Relaxed structures from a DFT study of one Cu atom on free-standing monolayer 1H-MoS2 with a 21.8° tilt boundary of pentagons and heptagons, with S-S bonds

They can include metastable forms and reference structures, such as a clean host or a free molecule. Learned potentials proposed many of the starting structures, and made any amorphous part.

A slab (CuMo40S80, net moment 1 μB), relaxed in r2SCAN+rVV10:
121
Lattice="16.932 0 0 0 20.971 0 0 0 17" pbc="T T F"
S 13.915 9.042 6.739
S 13.915 11.929 6.74
S 6.613 1.036 6.819
S 16.388 7.198 6.844
S 2.376 8.189 6.79
S 10.816 8.194 6.79
S 5.471 9.03 6.754
S 16.869 10.485 6.838
S 5.471 11.94 6.754
S 2.376 12.781 6.79
S 10.816 12.777 6.791
S 16.388 13.773 6.844
S 6.614 19.934 6.819
S 3.706 0 6.922
S 4.181 3.037 6.887
S 12.681 3.047 6.892
S 7.279 3.958 6.898
S 15.728 4.048 6.905
S 1.806 4.999 6.876
S 10.261 4.996 6.863
S 4.82 6.036 6.865
S 13.261 6.068 6.853
S 7.921 7.148 6.86
S 8.405 10.485 6.856
S 7.921 13.823 6.86
S 4.82 14.934 6.865
S 13.261 14.903 6.853
S 1.806 15.972 6.876
S 10.261 15.975 6.863
S 15.729 16.922 6.905
S 7.279 17.012 6.898
S 4.181 17.933 6.887
S 12.681 17.923 6.893
S 12.198 0 6.973
S 15.107 1.06 6.951
S 9.714 1.777 6.952
S 9.714 19.193 6.952
S 15.107 19.91 6.951
S 1.2 1.771 7.055
S 1.201 19.199 7.055
Mo 14.954 10.485 8.349
Mo 5.439 4.351 8.443
Mo 8.486 5.392 8.417
Mo 0.029 5.472 8.413
Mo 2.988 6.416 8.403
Mo 11.431 6.421 8.397
Mo 6.093 7.386 8.386
Mo 14.547 7.415 8.374
Mo 0.613 8.689 8.36
Mo 9.065 8.666 8.372
Mo 3.759 9.328 8.358
Mo 12.212 9.327 8.353
Mo 6.498 10.485 8.363
Mo 3.759 11.643 8.358
Mo 12.212 11.643 8.354
Mo 0.613 12.281 8.36
Mo 9.065 12.305 8.373
Mo 6.093 13.584 8.386
Mo 14.547 13.556 8.375
Mo 11.431 14.55 8.397
Mo 2.988 14.555 8.403
Mo 0.029 15.498 8.413
Mo 8.486 15.579 8.417
Mo 5.439 16.619 8.443
Mo 10.402 0 8.505
Mo 4.813 1.41 8.496
Mo 13.268 1.444 8.543
Mo 7.947 2.237 8.468
Mo 2.415 3.307 8.488
Mo 10.882 3.299 8.459
Mo 13.891 4.423 8.45
Mo 13.891 16.548 8.45
Mo 2.415 17.664 8.488
Mo 10.882 17.671 8.459
Mo 7.947 18.734 8.468
Mo 13.268 19.526 8.543
Mo 4.813 19.561 8.496
Mo 2.028 0 8.56
Mo 16.322 2.419 8.565
Mo 16.322 18.552 8.565
Cu 16.505 0 9.493
S 7.918 7.189 9.921
S 16.384 7.254 9.914
S 8.397 10.485 9.879
S 16.86 10.485 9.869
S 16.384 13.717 9.914
S 7.918 13.782 9.921
S 9.709 1.82 10.005
S 7.285 4.004 9.986
S 15.731 4.211 10.026
S 1.799 5.082 9.992
S 10.256 5.056 9.983
S 4.82 6.09 9.953
S 13.255 6.14 9.956
S 2.369 8.239 9.951
S 10.821 8.237 9.953
S 5.459 9.053 9.979
S 13.912 9.067 9.973
S 5.459 11.918 9.979
S 13.912 11.903 9.973
S 2.369 12.731 9.951
S 10.821 12.733 9.954
S 13.255 14.83 9.956
S 4.82 14.88 9.953
S 1.799 15.889 9.992
S 10.256 15.914 9.983
S 15.731 16.76 10.026
S 7.285 16.967 9.987
S 9.709 19.15 10.005
S 3.764 0 10.117
S 12.178 0 10.091
S 6.642 1.039 10.143
S 1.262 1.835 10.061
S 4.21 3.089 10.068
S 12.645 3.141 10.074
S 12.645 17.83 10.074
S 4.21 17.881 10.068
S 1.262 19.136 10.061
S 6.642 19.931 10.143
S 15.022 1.371 10.26
S 15.022 19.6 10.26

A slab (CuMo40S80, net moment 1 μB), relaxed in r2SCAN+rVV10:
121
Lattice="16.932 0 0 0 20.971 0 0 0 17" pbc="T T F"
S 13.904 9.043 6.744
S 13.904 11.928 6.744
S 16.377 7.197 6.845
S 2.359 8.197 6.789
S 10.804 8.2 6.79
S 5.455 9.036 6.756
S 16.856 10.485 6.839
S 5.455 11.935 6.756
S 2.359 12.774 6.789
S 10.804 12.771 6.79
S 16.377 13.773 6.845
S 3.733 0 6.918
S 6.646 1.047 6.851
S 4.191 3.045 6.888
S 12.68 3.048 6.894
S 7.272 4.006 6.886
S 15.73 4.047 6.905
S 1.804 5.005 6.879
S 10.258 5.003 6.871
S 4.81 6.051 6.865
S 13.259 6.068 6.856
S 7.91 7.167 6.858
S 8.392 10.485 6.855
S 7.91 13.803 6.858
S 4.809 14.92 6.865
S 13.258 14.903 6.856
S 1.803 15.965 6.88
S 10.257 15.968 6.871
S 15.729 16.923 6.906
S 7.271 16.963 6.886
S 4.189 17.925 6.888
S 12.679 17.923 6.895
S 6.644 19.922 6.851
S 12.23 0 6.955
S 15.124 1.061 6.951
S 9.718 1.761 6.974
S 9.716 19.212 6.974
S 15.124 19.909 6.952
S 1.218 1.772 7.056
S 1.218 19.2 7.056
Mo 5.438 4.374 8.444
Mo 8.478 5.42 8.419
Mo 0.022 5.473 8.415
Mo 2.979 6.431 8.405
Mo 11.427 6.435 8.4
Mo 6.082 7.401 8.388
Mo 14.539 7.42 8.377
Mo 0.599 8.688 8.364
Mo 9.056 8.672 8.376
Mo 3.74 9.334 8.361
Mo 12.193 9.335 8.357
Mo 6.486 10.485 8.366
Mo 14.945 10.485 8.352
Mo 3.739 11.637 8.361
Mo 12.193 11.636 8.357
Mo 0.599 12.282 8.364
Mo 9.056 12.298 8.376
Mo 6.082 13.569 8.388
Mo 14.539 13.551 8.377
Mo 2.978 14.539 8.405
Mo 11.426 14.536 8.4
Mo 0.022 15.498 8.415
Mo 8.477 15.55 8.419
Mo 5.437 16.596 8.444
Mo 10.473 0.001 8.508
Mo 4.826 1.416 8.495
Mo 13.281 1.442 8.541
Mo 7.916 2.308 8.47
Mo 2.424 3.313 8.488
Mo 10.884 3.304 8.461
Mo 13.892 4.421 8.451
Mo 13.892 16.55 8.452
Mo 2.423 17.658 8.488
Mo 10.883 17.667 8.461
Mo 7.915 18.661 8.471
Mo 13.28 19.529 8.542
Mo 4.825 19.554 8.495
Mo 2.053 0 8.558
Mo 16.336 2.419 8.563
Mo 16.335 18.551 8.563
Cu 16.532 -0.001 9.496
S 7.908 7.207 9.928
S 16.374 7.252 9.918
S 8.383 10.485 9.887
S 16.847 10.485 9.875
S 16.373 13.718 9.919
S 7.907 13.763 9.928
S 9.712 1.804 9.99
S 7.277 4.053 10.002
S 15.732 4.206 10.028
S 1.797 5.085 9.991
S 10.253 5.063 9.981
S 4.809 6.103 9.957
S 13.253 6.139 9.958
S 2.352 8.246 9.958
S 10.809 8.243 9.961
S 5.443 9.058 9.983
S 13.901 9.068 9.975
S 5.443 11.913 9.983
S 13.901 11.903 9.975
S 2.352 12.725 9.958
S 10.809 12.728 9.961
S 13.252 14.832 9.958
S 4.808 14.867 9.957
S 1.796 15.885 9.991
S 10.253 15.908 9.981
S 15.731 16.765 10.029
S 7.276 16.917 10.003
S 9.71 19.169 9.99
S 3.79 0 10.119
S 12.212 0 10.108
S 6.673 1.052 10.109
S 1.28 1.833 10.058
S 4.219 3.096 10.067
S 12.646 3.139 10.074
S 12.645 17.832 10.074
S 4.218 17.875 10.067
S 1.28 19.138 10.058
S 6.671 19.916 10.109
S 15.039 1.366 10.256
S 15.039 19.605 10.256

A slab (CuMo40S80, net moment 1 μB), relaxed in r2SCAN+rVV10:
121
Lattice="16.932 0 0 0 20.971 0 0 0 17" pbc="T T F"
S 3.682 0 6.922
S 12.267 0 6.935
S 6.617 1.049 6.875
S 15.117 1.342 6.87
S 4.194 3.078 6.907
S 12.646 3.13 6.914
S 7.268 4.021 6.941
S 15.732 4.221 6.938
S 10.24 5.027 6.942
S 1.814 5.077 6.939
S 13.242 6.133 6.948
S 2.374 8.236 6.913
S 10.81 8.221 6.919
S 5.464 9.047 6.886
S 13.904 9.064 6.882
S 5.464 11.924 6.887
S 13.903 11.907 6.882
S 2.374 12.734 6.914
S 10.809 12.75 6.92
S 13.242 14.837 6.949
S 1.813 15.893 6.939
S 10.239 15.944 6.943
S 15.732 16.749 6.939
S 7.267 16.948 6.941
S 12.645 17.841 6.915
S 4.193 17.891 6.907
S 15.117 19.629 6.871
S 6.616 19.919 6.874
S 1.231 1.848 6.999
S 9.701 1.764 6.992
S 4.82 6.081 6.953
S 7.915 7.186 6.966
S 16.389 7.268 6.96
S 8.393 10.485 6.985
S 16.857 10.485 6.981
S 16.388 13.703 6.961
S 7.914 13.784 6.967
S 4.819 14.889 6.954
S 1.231 19.122 6.999
S 9.699 19.209 6.993
Mo 1.942 0 8.5
Mo 10.498 0.002 8.5
Cu 15.717 0 8.5
Mo 4.781 1.42 8.5
Mo 13.299 1.5 8.5
Mo 7.898 2.297 8.5
Mo 16.361 2.525 8.5
Mo 2.422 3.342 8.5
Mo 10.859 3.298 8.5
Mo 5.435 4.372 8.5
Mo 13.88 4.467 8.5
Mo 8.471 5.414 8.5
Mo 0.047 5.534 8.501
Mo 2.994 6.446 8.501
Mo 11.415 6.427 8.501
Mo 6.092 7.4 8.501
Mo 14.547 7.435 8.501
Mo 0.619 8.711 8.501
Mo 9.057 8.677 8.501
Mo 3.757 9.335 8.501
Mo 12.204 9.326 8.501
Mo 6.496 10.485 8.502
Mo 14.948 10.485 8.502
Mo 3.757 11.635 8.502
Mo 12.204 11.644 8.502
Mo 0.618 12.259 8.502
Mo 9.057 12.294 8.502
Mo 14.546 13.536 8.502
Mo 6.091 13.57 8.502
Mo 2.993 14.524 8.501
Mo 11.415 14.544 8.501
Mo 0.046 15.437 8.501
Mo 8.47 15.557 8.501
Mo 13.879 16.504 8.501
Mo 5.434 16.598 8.501
Mo 2.421 17.629 8.501
Mo 10.858 17.674 8.501
Mo 16.361 18.445 8.501
Mo 7.896 18.671 8.501
Mo 4.779 19.55 8.5
Mo 13.299 19.471 8.5
S 1.231 1.848 10.001
S 9.701 1.764 10.009
S 4.82 6.08 10.048
S 7.915 7.186 10.035
S 16.389 7.267 10.042
S 8.394 10.485 10.018
S 16.857 10.485 10.022
S 16.388 13.704 10.042
S 7.914 13.784 10.036
S 4.819 14.89 10.049
S 1.231 19.123 10.001
S 9.699 19.209 10.008
S 3.682 0 10.078
S 12.267 0 10.065
S 6.617 1.049 10.126
S 15.118 1.341 10.129
S 4.194 3.078 10.094
S 12.646 3.13 10.086
S 7.268 4.021 10.059
S 15.732 4.221 10.063
S 10.24 5.026 10.059
S 1.814 5.077 10.062
S 13.242 6.133 10.053
S 2.374 8.236 10.089
S 10.809 8.22 10.083
S 5.464 9.046 10.116
S 13.904 9.063 10.121
S 5.464 11.924 10.116
S 13.903 11.907 10.121
S 2.374 12.734 10.089
S 10.809 12.75 10.083
S 13.242 14.838 10.054
S 1.813 15.893 10.063
S 10.239 15.945 10.059
S 15.731 16.75 10.063
S 7.267 16.948 10.06
S 12.645 17.841 10.087
S 4.192 17.892 10.094
S 15.117 19.629 10.13
S 6.615 19.92 10.126
